Relaxed point defects in Ga3NaLi2Mg6Te12 (I-42m)

Each is one defect in a periodic cell, named by the atoms that it adds and removes. Nearby atoms may have rearranged, and its site needn't be the most stable one. Unless it was free, the lattice is the bulk crystal's, which may come from another functional.

One interstitial Te atom (Ga12Li8Mg24Na4Te49, charge -2), relaxed in r2SCAN+rVV10:
97
Lattice="0 13.0262 0 13.0262 0 0 3.2566 3.2566 -18.2732" pbc="T T T"
Ga 9.866 3.282 -18.261
Na 12.929 12.529 -18.251
Na 6.5 13.172 -18.261
Ga 16.168 3.287 -18.236
Na 6.704 6.486 -18.165
Te 12.186 9.07 -18.226
Ga 3.486 9.712 -18.247
Ga 9.906 10.206 -17.863
Te 11.361 4.895 -16.842
Te 14.687 14.708 -16.795
Te 4.759 4.704 -16.72
Te 15.146 8.171 -16.677
Te 4.854 11.327 -16.669
Te 8.244 14.966 -16.693
Te 8.324 8.445 -16.634
Te 11.057 11.753 -16.067
Mg 13.022 9.751 -15.573
Mg 13.037 3.316 -15.241
Mg 9.848 6.614 -15.215
Mg 3.244 13.05 -15.192
Mg 6.469 3.309 -15.088
Mg 3.437 6.464 -15.056
Mg 6.552 9.841 -15.064
Mg 9.544 13.501 -14.761
Te 11.597 8.14 -13.686
Te 14.534 11.448 -13.731
Te 8.096 5.036 -13.634
Te 14.615 4.956 -13.592
Te 5.047 8.087 -13.491
Te 4.918 14.592 -13.549
Te 8.012 11.594 -13.441
Te 11.531 14.847 -13.392
Ga 13.06 6.567 -12.201
Li 3.211 9.799 -12.231
Li 9.846 9.792 -12.222
Ga 13.057 13.014 -12.228
Li 3.261 3.285 -12.088
Ga 6.613 6.547 -12.069
Li 9.661 3.384 -12.035
Ga 6.397 13.032 -12.016
Te 11.404 5.096 -10.75
Te 5.015 4.977 -10.658
Te 8.184 8.098 -10.656
Te 14.643 8.076 -10.715
Te 11.506 11.486 -10.726
Te 14.618 14.516 -10.718
Te 4.904 11.379 -10.638
Te 7.981 14.626 -10.625
Mg 12.918 3.238 -9.366
Mg 13.045 9.737 -9.159
Mg 9.771 13.044 -9.178
Mg 3.29 6.518 -9.08
Mg 6.536 9.702 -9.086
Mg 3.213 12.931 -9.107
Mg 6.464 3.278 -8.987
Mg 9.806 6.545 -8.987
Te 1.475 4.83 -7.771
Te 4.687 1.654 -7.579
Te 11.357 1.716 -7.647
Te 8.274 11.304 -7.62
Te 8.246 4.792 -7.457
Te 4.961 8.08 -7.458
Te 11.417 8.233 -7.481
Te 1.741 11.198 -7.527
Ga 2.869 3.162 -6.308
Li 13.009 12.966 -6.258
Li 6.5 12.945 -6.223
Ga 9.847 3.22 -6.064
Ga 3.364 9.664 -6.096
Ga 9.862 9.856 -6.066
Li 13.069 6.487 -5.974
Li 6.728 6.29 -5.622
Te 4.489 4.602 -4.983
Te 8.379 1.441 -4.764
Te 1.524 1.572 -4.709
Te 4.851 11.311 -4.663
Te 11.495 11.355 -4.658
Te 1.93 8.112 -4.567
Te 8.442 8.315 -4.572
Te 11.321 4.776 -4.537
Mg 6.274 2.902 -3.743
Mg 13.215 9.748 -3.142
Mg 6.622 9.805 -3.08
Mg 3.252 13.042 -3.148
Mg 13.084 3.249 -3.014
Te 7.236 5.264 -3.03
Mg 3.664 6.41 -3.006
Mg 9.953 12.948 -2.99
Mg 9.729 6.396 -2.762
Te 5.107 1.463 -1.639
Te 1.726 4.977 -1.568
Te 11.818 7.958 -1.606
Te 1.449 11.653 -1.553
Te 11.443 1.657 -1.398
Te 5.128 8.174 -1.392
Te 8.135 11.487 -1.444
Na 8.645 3.112 -1.255

One interstitial Te atom (Ga12Li8Mg24Na4Te49, charge -1, atomic moments summing to 0.6 μB), loosely relaxed in r2SCAN+rVV10:
97
Lattice="0 13.0262 0 13.0262 0 0 3.2566 3.2566 -18.2732" pbc="T T T"
Ga 3.392 9.736 -18.256
Ga 9.861 3.261 -18.208
Ga 16.197 3.297 -18.226
Na 6.659 6.499 -18.169
Na 6.478 13.131 -18.225
Ga 9.851 10.152 -17.875
Te 11.359 4.876 -16.799
Te 14.96 8.185 -16.752
Te 14.706 14.736 -16.779
Te 4.74 4.739 -16.697
Te 4.786 11.295 -16.666
Te 8.271 14.895 -16.662
Te 8.309 8.418 -16.61
Te 11.167 11.664 -16.185
Mg 13.054 9.75 -15.4
Mg 13.05 3.317 -15.208
Mg 9.83 6.581 -15.185
Mg 3.238 13.064 -15.176
Mg 6.478 3.301 -15.11
Mg 3.341 6.525 -15.094
Mg 6.517 9.835 -15.069
Mg 9.639 13.391 -14.791
Te 14.562 11.471 -13.668
Te 8.086 5.015 -13.624
Te 14.609 4.975 -13.578
Te 11.568 8.113 -13.65
Te 4.937 14.591 -13.56
Te 5.002 8.092 -13.515
Te 8.025 11.566 -13.471
Te 11.548 14.808 -13.403
Ga 13.057 6.556 -12.162
Li 3.228 9.817 -12.18
Li 9.835 9.797 -12.206
Ga 13.068 13.028 -12.173
Li 3.271 3.286 -12.109
Ga 6.574 6.536 -12.103
Li 9.691 3.368 -12.045
Ga 6.436 13.045 -12.04
Te 5.004 4.974 -10.666
Te 11.429 5.065 -10.716
Te 8.153 8.086 -10.689
Te 14.632 8.091 -10.703
Te 11.509 11.482 -10.713
Te 14.639 14.543 -10.696
Te 4.933 11.418 -10.638
Te 8.02 14.622 -10.639
Mg 12.969 3.255 -9.296
Mg 9.789 13.045 -9.166
Mg 3.303 6.542 -9.099
Mg 6.546 9.715 -9.11
Mg 13.049 9.753 -9.136
Mg 3.253 12.972 -9.09
Mg 6.497 3.288 -9.023
Mg 9.786 6.543 -9.022
Te 1.552 4.852 -7.719
Te 11.372 1.713 -7.627
Te 8.278 11.305 -7.62
Te 4.757 1.678 -7.549
Te 8.242 4.805 -7.451
Te 4.955 8.115 -7.475
Te 11.399 8.22 -7.501
Te 1.757 11.237 -7.533
Ga 2.987 3.207 -6.282
Li 6.533 12.935 -6.201
Li 13.059 13.012 -6.215
Ga 9.844 3.218 -6.081
Ga 3.364 9.699 -6.106
Ga 9.865 9.849 -6.096
Li 13.075 6.506 -6.003
Li 6.698 6.404 -5.724
Te 4.573 4.684 -4.893
Te 8.385 1.455 -4.741
Te 1.611 1.631 -4.69
Te 4.852 11.323 -4.655
Te 11.497 11.347 -4.688
Te 11.35 4.769 -4.586
Te 1.89 8.153 -4.599
Te 8.401 8.347 -4.585
Mg 6.238 2.823 -3.689
Mg 6.594 9.823 -3.057
Mg 13.201 9.773 -3.135
Mg 3.258 13.031 -3.121
Mg 13.087 3.25 -3.027
Mg 3.514 6.468 -2.993
Mg 9.981 12.928 -3.017
Te 7.252 5.195 -2.913
Mg 9.77 6.435 -2.931
Te 5.083 1.445 -1.571
Te 11.767 7.976 -1.635
Te 1.657 4.991 -1.534
Te 8.117 11.526 -1.466
Te 1.462 11.641 -1.533
Te 11.471 1.633 -1.424
Te 5.107 8.144 -1.405
Na 8.628 2.83 -1.31
Te 8.782 5.646 -0.225
Na 9.728 9.415 -0.029

One interstitial Ga atom (Ga13Li8Mg24Na4Te48, charge +1), relaxed in r2SCAN+rVV10:
97
Lattice="0 13.0262 0 13.0262 0 0 3.2566 3.2566 -18.2732" pbc="T T T"
Na 13.02 6.507 -18.249
Na 6.511 13.033 -18.24
Na 6.477 6.542 -18.066
Te 11.354 11.278 -16.757
Ga 14.533 11.522 -16.812
Te 14.775 14.694 -16.761
Te 4.684 4.677 -16.667
Te 11.258 4.72 -16.722
Te 8.346 8.34 -16.665
Te 14.801 8.298 -16.7
Te 4.726 11.247 -16.7
Te 8.307 14.801 -16.721
Mg 6.542 3.248 -15.16
Mg 13.018 3.208 -15.185
Mg 9.781 6.483 -15.162
Mg 9.817 13.041 -15.183
Mg 3.252 6.496 -15.126
Mg 6.531 9.776 -15.123
Mg 12.967 9.701 -15.022
Mg 3.326 13.083 -15.022
Te 14.546 4.942 -13.621
Te 8.062 4.966 -13.597
Te 4.98 8.047 -13.603
Te 8.081 11.515 -13.621
Te 11.494 14.563 -13.584
Te 11.433 8.009 -13.527
Te 14.588 11.464 -13.511
Te 5.015 14.622 -13.524
Li 9.773 3.254 -12.17
Li 9.731 9.789 -12.153
Li 3.243 3.295 -12.141
Ga 6.523 6.508 -12.125
Ga 13.021 6.459 -12.108
Li 3.306 9.727 -12.116
Ga 6.565 13.037 -12.102
Ga 13.014 13.04 -12.084
Te 11.462 4.913 -10.681
Te 4.958 4.959 -10.697
Te 14.587 8.042 -10.716
Te 8.07 8.083 -10.701
Te 4.985 11.47 -10.706
Te 11.45 11.456 -10.7
Te 8.113 14.594 -10.677
Te 14.601 14.593 -10.693
Mg 13.016 9.742 -9.156
Mg 13.032 3.237 -9.105
Mg 6.521 3.258 -9.131
Mg 3.263 6.51 -9.123
Mg 9.778 6.522 -9.147
Mg 6.516 9.767 -9.116
Mg 3.271 13.017 -9.136
Mg 9.785 13.021 -9.1
Te 4.827 1.689 -7.573
Te 1.695 4.82 -7.563
Te 8.212 4.841 -7.582
Te 4.812 8.212 -7.56
Te 11.335 8.198 -7.559
Te 1.673 11.321 -7.605
Te 11.337 1.69 -7.535
Te 8.209 11.327 -7.548
Ga 3.261 3.254 -6.155
Ga 9.765 3.286 -6.152
Ga 3.227 9.776 -6.162
Li 6.525 6.522 -6.11
Li 13.032 6.508 -6.095
Ga 9.772 9.761 -6.137
Li 6.514 13.028 -6.089
Li 13.03 12.998 -6.101
Te 1.721 1.692 -4.706
Te 8.214 1.752 -4.699
Te 4.816 4.802 -4.707
Te 11.332 4.797 -4.67
Te 1.715 8.213 -4.676
Te 8.231 8.222 -4.658
Te 4.762 11.322 -4.707
Te 11.312 11.299 -4.658
Mg 6.452 9.758 -3.171
Mg 9.782 13.085 -3.172
Mg 13.027 3.202 -3.145
Mg 6.482 3.251 -3.113
Mg 3.308 6.521 -3.143
Mg 9.753 6.475 -3.129
Mg 13.063 9.785 -3.129
Mg 3.271 13.054 -3.113
Te 7.828 11.712 -1.751
Te 1.579 4.937 -1.615
Te 8.004 5.003 -1.564
Te 11.591 7.947 -1.571
Te 1.512 11.535 -1.568
Te 11.532 1.479 -1.544
Te 4.92 1.596 -1.511
Te 5.03 8.013 -1.539
Na 9.591 9.938 -0.372
Ga 0.122 6.389 -0.071
Ga 6.44 0.077 -0.027
Ga 6.545 6.515 -0.025
Ga 13.025 12.991 -0.027

Te in place of one Na atom (Ga12Li8Mg24Na3Te49, charge +1), relaxed in r2SCAN+rVV10:
96
Lattice="0 13.0262 0 13.0262 0 0 3.2566 3.2566 -18.2732" pbc="T T T"
Na 12.996 6.51 -18.27
Na 6.507 13.001 -18.267
Ga 9.811 9.819 -18.21
Ga 9.837 3.243 -18.129
Ga 3.253 9.83 -18.134
Te 8.23 8.247 -16.907
Te 14.649 14.657 -16.753
Te 14.785 8.272 -16.696
Te 11.325 11.314 -16.697
Te 8.288 14.768 -16.691
Te 4.548 4.525 -16.605
Te 11.259 4.786 -16.625
Te 4.776 11.27 -16.624
Mg 9.702 6.635 -15.206
Mg 6.622 9.717 -15.199
Mg 6.623 3.235 -15.07
Mg 13.03 3.236 -15.135
Mg 3.25 6.597 -15.08
Mg 13.047 9.808 -15.12
Mg 3.227 13.041 -15.134
Mg 9.821 13.03 -15.113
Te 8.094 5.022 -13.59
Te 14.599 4.955 -13.603
Te 5.022 8.085 -13.595
Te 11.486 8.074 -13.617
Te 8.078 11.482 -13.607
Te 4.962 14.596 -13.603
Te 14.591 11.492 -13.545
Te 11.49 14.593 -13.544
Ga 13.027 6.515 -12.155
Li 3.29 9.777 -12.157
Li 9.787 9.778 -12.161
Li 3.262 3.258 -12.126
Li 9.779 3.288 -12.146
Ga 6.528 6.526 -12.108
Ga 6.516 13.024 -12.149
Ga 13.033 13.034 -12.096
Te 4.964 4.965 -10.698
Te 11.48 4.969 -10.702
Te 8.093 8.091 -10.693
Te 14.596 8.078 -10.736
Te 4.967 11.475 -10.701
Te 11.465 11.467 -10.692
Te 8.074 14.596 -10.729
Te 14.595 14.593 -10.673
Mg 6.534 3.27 -9.139
Mg 13.021 3.264 -9.122
Mg 3.265 6.536 -9.144
Mg 9.79 6.532 -9.126
Mg 6.534 9.788 -9.127
Mg 13.029 9.755 -9.146
Mg 3.265 13.019 -9.121
Mg 9.752 13.028 -9.143
Te 4.839 1.702 -7.577
Te 11.309 1.696 -7.574
Te 1.699 4.842 -7.579
Te 8.213 4.844 -7.565
Te 4.843 8.213 -7.568
Te 1.695 11.31 -7.572
Te 11.349 8.212 -7.54
Te 8.207 11.35 -7.536
Ga 3.264 3.269 -6.184
Ga 3.266 9.76 -6.151
Ga 9.76 3.267 -6.148
Li 6.546 6.547 -6.08
Li 13.029 6.502 -6.08
Ga 9.781 9.783 -6.131
Li 6.5 13.036 -6.078
Li 13.001 13.005 -6.139
Te 1.703 1.709 -4.752
Te 8.197 1.749 -4.669
Te 4.809 4.805 -4.696
Te 11.332 4.766 -4.673
Te 1.752 8.193 -4.673
Te 4.765 11.333 -4.677
Te 8.255 8.256 -4.631
Te 11.32 11.319 -4.647
Mg 13.069 9.756 -3.151
Mg 13.05 3.195 -3.134
Mg 6.561 3.379 -3.108
Mg 9.804 6.49 -3.13
Mg 3.396 6.573 -3.114
Mg 6.502 9.82 -3.131
Mg 3.179 13.039 -3.142
Mg 9.774 13.08 -3.146
Te 5.122 1.405 -1.615
Te 1.429 5.132 -1.618
Te 11.641 7.936 -1.601
Te 1.483 11.515 -1.552
Te 7.956 11.647 -1.597
Te 11.531 1.495 -1.544
Te 8.038 5.085 -1.532
Te 5.092 8.056 -1.534
Te 2.657 2.648 -0.477
Na 9.705 9.698 -0.252
Ga 12.858 12.854 -0.053

Te in place of one Na atom (Ga12Li8Mg24Na3Te49, charge +3), relaxed in r2SCAN+rVV10:
96
Lattice="0 13.0262 0 13.0262 0 0 3.2566 3.2566 -18.2732" pbc="T T T"
Te 6.515 6.512 -18.258
Ga 16.23 9.825 -18.078
Ga 9.822 16.228 -18.072
Te 4.672 4.671 -16.728
Te 11.284 4.778 -16.666
Te 14.768 8.251 -16.667
Te 8.355 8.351 -16.727
Te 11.208 11.208 -16.72
Te 4.78 11.286 -16.67
Te 8.246 14.766 -16.665
Te 14.844 14.844 -16.721
Mg 13.044 3.254 -15.115
Mg 9.797 6.457 -15.05
Mg 3.23 6.569 -15.056
Mg 6.459 9.795 -15.058
Mg 13.01 9.773 -15.114
Mg 3.256 13.044 -15.117
Mg 9.772 13.009 -15.114
Mg 6.565 3.227 -15.05
Te 8.045 4.979 -13.553
Te 14.588 4.956 -13.577
Te 4.984 8.043 -13.556
Te 11.471 8.068 -13.575
Te 8.068 11.468 -13.577
Te 14.56 11.496 -13.612
Te 4.953 14.584 -13.571
Te 11.495 14.559 -13.611
Li 9.786 3.241 -12.166
Li 3.242 9.785 -12.172
Li 3.256 3.257 -12.113
Ga 6.518 6.517 -12.052
Ga 13.031 6.512 -12.106
Li 9.772 9.772 -12.124
Ga 6.512 13.026 -12.106
Ga 13.028 13.027 -12.111
Te 11.463 4.943 -10.718
Te 4.952 4.951 -10.677
Te 8.084 8.083 -10.679
Te 14.593 8.087 -10.719
Te 4.942 11.459 -10.718
Te 11.468 11.465 -10.707
Te 8.09 14.585 -10.72
Te 14.583 14.585 -10.698
Mg 6.533 3.249 -9.141
Mg 13.01 3.245 -9.141
Mg 3.252 6.531 -9.135
Mg 9.783 6.507 -9.133
Mg 6.507 9.78 -9.133
Mg 13.024 9.767 -9.141
Mg 3.244 13.009 -9.143
Mg 9.77 13.018 -9.139
Te 4.829 1.676 -7.598
Te 11.328 1.679 -7.559
Te 1.677 4.826 -7.596
Te 8.209 4.824 -7.563
Te 4.827 8.209 -7.56
Te 11.338 8.204 -7.569
Te 1.679 11.328 -7.558
Te 8.204 11.333 -7.568
Ga 3.257 3.255 -6.238
Ga 9.766 3.252 -6.173
Ga 3.253 9.767 -6.171
Ga 9.77 9.767 -6.171
Li 6.536 6.534 -6.11
Li 13.024 6.514 -6.133
Li 6.515 13.023 -6.134
Li 13.006 13.006 -6.102
Te 1.725 1.723 -4.733
Te 8.207 1.706 -4.692
Te 4.792 4.79 -4.739
Te 11.326 4.804 -4.701
Te 1.706 8.208 -4.692
Te 8.241 8.238 -4.664
Te 4.806 11.325 -4.697
Te 11.296 11.297 -4.661
Mg 12.996 3.186 -3.226
Mg 6.541 3.33 -3.222
Mg 3.33 6.54 -3.223
Mg 9.784 6.505 -3.164
Mg 6.511 9.785 -3.164
Mg 13.027 9.753 -3.164
Mg 3.181 12.991 -3.225
Mg 9.754 13.032 -3.162
Te 11.512 1.514 -1.604
Te 8.032 4.997 -1.601
Te 1.446 5.068 -1.551
Te 11.623 7.911 -1.57
Te 5.005 8.027 -1.606
Te 1.512 11.505 -1.604
Te 7.909 11.631 -1.57
Te 5.058 1.45 -1.543
Ga 6.586 6.582 -0.181
Ga 12.955 12.953 -0.183
Na 9.774 3.255 0.001
Na 3.262 9.768 -0.008
Na 9.768 9.773 -0.035

Te in place of one Na atom (Ga12Li8Mg24Na3Te49, charge -1), loosely relaxed in r2SCAN+rVV10:
96
Lattice="0 13.0262 0 13.0262 0 0 3.2566 3.2566 -18.2732" pbc="T T T"
Na 6.485 13.082 -18.264
Na 13.081 6.494 -18.249
Ga 9.726 9.725 -18.246
Te 14.455 14.455 -16.931
Te 8.186 8.184 -16.785
Te 11.245 4.775 -16.704
Te 5.831 5.827 -16.743
Te 14.902 8.257 -16.722
Te 4.779 11.246 -16.705
Te 11.232 11.23 -16.698
Te 8.255 14.896 -16.726
Te 3.874 3.874 -16.428
Mg 13.108 3.278 -15.255
Mg 3.28 13.109 -15.259
Mg 6.641 3.572 -15.204
Mg 3.573 6.636 -15.205
Mg 13.118 9.783 -15.206
Mg 9.782 13.115 -15.207
Mg 9.757 6.56 -15.147
Mg 6.561 9.754 -15.148
Te 14.634 5.088 -13.683
Te 5.088 14.633 -13.684
Te 11.525 8.112 -13.629
Te 8.113 11.522 -13.629
Te 14.635 11.53 -13.632
Te 11.527 14.634 -13.63
Te 8.217 5.012 -13.394
Te 5.013 8.214 -13.397
Li 3.307 3.307 -12.261
Ga 13.068 6.539 -12.18
Li 9.812 9.81 -12.196
Ga 6.539 13.067 -12.183
Ga 13.059 13.058 -12.194
Li 9.873 3.235 -12.065
Ga 6.585 6.583 -12.076
Li 3.235 9.872 -12.069
Te 14.627 14.627 -10.764
Te 4.99 4.987 -10.703
Te 11.546 4.982 -10.69
Te 8.149 8.147 -10.652
Te 14.592 8.107 -10.695
Te 4.981 11.547 -10.692
Te 11.506 11.503 -10.731
Te 8.108 14.591 -10.697
Mg 6.546 3.276 -9.151
Mg 3.281 6.545 -9.152
Mg 6.529 9.828 -9.152
Mg 13.076 3.254 -9.148
Mg 9.828 6.528 -9.148
Mg 13.027 9.792 -9.14
Mg 9.792 13.024 -9.143
Mg 3.254 13.075 -9.146
Te 4.831 1.727 -7.588
Te 11.359 1.695 -7.579
Te 1.73 4.83 -7.592
Te 8.252 4.845 -7.59
Te 11.354 8.221 -7.551
Te 4.848 8.253 -7.59
Te 1.699 11.357 -7.574
Te 8.22 11.353 -7.551
Ga 9.789 3.259 -6.151
Ga 3.295 3.296 -6.139
Li 6.545 6.544 -6.12
Li 13.031 6.479 -6.124
Ga 3.261 9.785 -6.149
Ga 9.758 9.759 -6.134
Li 6.479 13.028 -6.12
Li 13.032 13.032 -6.073
Te 1.739 1.739 -4.71
Te 8.16 1.757 -4.741
Te 4.845 4.844 -4.7
Te 11.346 4.769 -4.665
Te 1.757 8.157 -4.74
Te 4.769 11.343 -4.664
Te 11.298 11.298 -4.683
Te 8.233 8.232 -4.627
Mg 13.04 9.676 -3.231
Mg 9.676 13.039 -3.229
Mg 6.478 3.26 -3.079
Mg 13.14 3.302 -3.073
Mg 3.259 6.474 -3.078
Mg 9.789 6.462 -3.109
Mg 6.462 9.785 -3.107
Mg 3.303 13.139 -3.075
Te 11.469 1.478 -1.728
Te 1.472 11.476 -1.732
Te 11.663 7.886 -1.63
Te 7.889 11.658 -1.629
Te 4.894 1.693 -1.461
Te 1.696 4.889 -1.457
Te 8.009 5.016 -1.541
Te 5.015 8.005 -1.541
Na 9.507 9.503 -0.432
Ga 12.684 12.69 -0.334
Ga 6.425 0.139 -0.037
Ga 0.145 6.424 -0.038

Te in place of one Na atom (Ga12Li8Mg24Na3Te49, charge -3), loosely relaxed in r2SCAN+rVV10:
96
Lattice="0 13.0262 0 13.0262 0 0 3.2566 3.2566 -18.2732" pbc="T T T"
Ga 16.012 10.051 -18.224
Ga 10.127 15.932 -18.171
Na 13.323 12.728 -17.237
Te 4.941 5.009 -16.9
Te 8.001 8.089 -16.908
Te 11.3 4.769 -16.707
Te 8.271 14.782 -16.68
Te 14.652 8.366 -16.608
Te 10.993 11.071 -16.6
Te 4.651 11.41 -16.594
Te 14.99 15.051 -16.616
Mg 6.477 3.396 -15.28
Mg 3.288 6.548 -15.297
Mg 9.636 6.548 -15.311
Mg 6.47 9.742 -15.293
Mg 13.072 3.362 -15.144
Mg 12.839 9.69 -15.074
Mg 9.663 12.995 -15.126
Mg 3.32 13.217 -15.057
Te 14.472 11.565 -13.715
Te 11.479 14.585 -13.67
Te 8.055 4.991 -13.603
Te 14.634 5.029 -13.579
Te 4.945 8.078 -13.614
Te 7.973 11.437 -13.578
Te 11.315 7.992 -13.548
Te 5.02 14.738 -13.532
Li 3.197 9.825 -12.289
Li 9.764 3.261 -12.219
Ga 6.499 6.54 -12.159
Ga 12.993 6.512 -12.168
Ga 12.983 13.051 -12.151
Li 3.246 3.311 -12.077
Li 9.698 9.776 -12.118
Ga 6.491 13.062 -12.144
Te 14.533 8.133 -10.774
Te 4.89 11.495 -10.752
Te 11.455 4.936 -10.723
Te 4.99 4.983 -10.655
Te 11.43 11.483 -10.697
Te 8.101 14.585 -10.717
Te 14.572 14.563 -10.689
Te 8.029 8.084 -10.648
Mg 3.222 6.575 -9.194
Mg 12.996 3.239 -9.129
Mg 6.585 3.275 -9.093
Mg 9.777 6.506 -9.125
Mg 6.45 9.833 -9.125
Mg 12.985 9.76 -9.122
Mg 3.213 12.977 -9.069
Mg 9.723 13.026 -9.084
Te 1.665 4.863 -7.676
Te 4.867 1.656 -7.627
Te 11.279 1.719 -7.589
Te 4.751 8.256 -7.62
Te 8.306 4.804 -7.525
Te 11.304 8.21 -7.536
Te 1.673 11.228 -7.538
Te 8.157 11.347 -7.514
Ga 3.261 3.271 -6.263
Li 6.577 6.63 -6.314
Li 12.887 12.922 -6.274
Ga 9.729 9.764 -6.065
Ga 9.855 3.273 -5.958
Li 13.016 6.502 -6.034
Ga 3.213 9.674 -5.982
Li 6.497 13.044 -5.889
Te 1.598 1.634 -5.078
Te 4.881 4.913 -5.027
Te 8.15 8.233 -4.649
Te 4.705 11.267 -4.56
Te 11.26 11.347 -4.648
Te 8.259 1.798 -4.527
Te 11.446 4.793 -4.491
Te 1.697 8.092 -4.501
Mg 3.244 13.428 -3.076
Mg 6.066 3.243 -3.026
Mg 13.538 3.236 -3.009
Mg 3.247 6.039 -3.005
Mg 9.731 6.517 -3.045
Mg 12.996 9.791 -3.044
Mg 6.583 9.874 -2.906
Mg 9.655 12.935 -2.898
Te 5.95 0.538 -2.098
Te 3.436 3.006 -2.019
Te 11.662 1.515 -1.682
Te 4.973 7.897 -1.66
Te 7.872 4.94 -1.611
Te 1.572 11.632 -1.625
Te 11.214 8.305 -1.455
Te 1.28 5.229 -1.207
Te 8.514 11.01 -1.12
Ga 0.169 0.17 -0.056
Na 9.842 3.272 -0.112
Na 3.254 9.727 -0.062
Ga 6.33 6.364 -0.043

Te in place of one Na atom (Ga12Li8Mg24Na3Te49, charge +2, atomic moments summing to 0.6 μB), relaxed in r2SCAN+rVV10:
96
Lattice="0 13.0262 0 13.0262 0 0 3.2566 3.2566 -18.2732" pbc="T T T"
Na 6.52 13.021 -18.27
Ga 3.264 9.762 -18.167
Ga 9.836 16.219 -18.111
Te 6.841 6.189 -17.885
Te 4.576 4.587 -16.705
Te 11.278 4.772 -16.668
Te 14.765 8.281 -16.684
Te 8.442 8.45 -16.699
Te 4.747 11.288 -16.687
Te 11.294 11.322 -16.743
Te 8.254 14.782 -16.668
Te 14.728 14.754 -16.75
Mg 6.511 3.234 -15.088
Mg 13.033 3.239 -15.119
Mg 9.798 6.51 -15.087
Mg 3.214 6.555 -15.112
Mg 6.47 9.816 -15.11
Mg 13.017 9.807 -15.138
Mg 3.219 13.036 -15.141
Mg 9.781 13.022 -15.118
Te 14.59 4.949 -13.583
Te 8.039 4.988 -13.6
Te 4.984 8.044 -13.611
Te 11.497 8.079 -13.584
Te 8.067 11.473 -13.58
Te 14.562 11.492 -13.578
Te 4.936 14.567 -13.583
Te 11.48 14.571 -13.577
Li 9.764 3.263 -12.175
Li 3.259 9.769 -12.185
Li 3.256 3.251 -12.111
Ga 6.514 6.521 -12.101
Ga 13.04 6.513 -12.122
Li 9.778 9.77 -12.135
Ga 6.501 13.026 -12.121
Ga 13.022 13.029 -12.105
Te 4.954 4.963 -10.694
Te 11.463 4.95 -10.722
Te 8.078 8.082 -10.701
Te 14.599 8.084 -10.718
Te 4.94 11.458 -10.715
Te 11.461 11.466 -10.697
Te 8.073 14.593 -10.721
Te 14.579 14.584 -10.685
Mg 6.526 3.264 -9.141
Mg 13.006 3.252 -9.136
Mg 3.258 6.531 -9.134
Mg 9.777 6.511 -9.146
Mg 6.509 9.778 -9.143
Mg 13.024 9.764 -9.144
Mg 3.243 13.008 -9.134
Mg 9.758 13.028 -9.145
Te 4.817 1.694 -7.597
Te 11.318 1.683 -7.562
Te 1.682 4.828 -7.593
Te 8.209 4.834 -7.565
Te 4.827 8.218 -7.561
Te 11.335 8.201 -7.574
Te 1.675 11.326 -7.557
Te 8.198 11.337 -7.572
Ga 3.253 3.26 -6.205
Ga 9.767 3.261 -6.161
Ga 3.247 9.766 -6.158
Ga 9.767 9.769 -6.174
Li 6.523 6.534 -6.104
Li 13.027 6.511 -6.121
Li 6.5 13.035 -6.14
Li 13.006 13.02 -6.097
Te 1.701 1.743 -4.714
Te 8.181 1.731 -4.695
Te 4.773 4.815 -4.717
Te 11.338 4.787 -4.69
Te 1.723 8.197 -4.685
Te 8.235 8.243 -4.676
Te 11.294 11.303 -4.676
Te 4.778 11.355 -4.696
Mg 6.541 3.378 -3.195
Mg 9.797 6.509 -3.172
Mg 13.026 9.741 -3.173
Mg 6.49 9.795 -3.183
Mg 3.133 12.996 -3.195
Mg 9.742 13.047 -3.184
Mg 13.039 3.245 -3.125
Mg 3.268 6.497 -3.125
Te 11.498 1.493 -1.62
Te 8.042 5.038 -1.578
Te 11.637 7.899 -1.603
Te 5.014 8.04 -1.616
Te 1.474 11.493 -1.583
Te 7.915 11.622 -1.616
Te 5.081 1.432 -1.55
Te 1.531 4.981 -1.461
Na 9.77 9.758 -0.205
Ga 6.622 6.658 -0.14
Ga 12.883 12.914 -0.142
Na 9.78 3.252 0
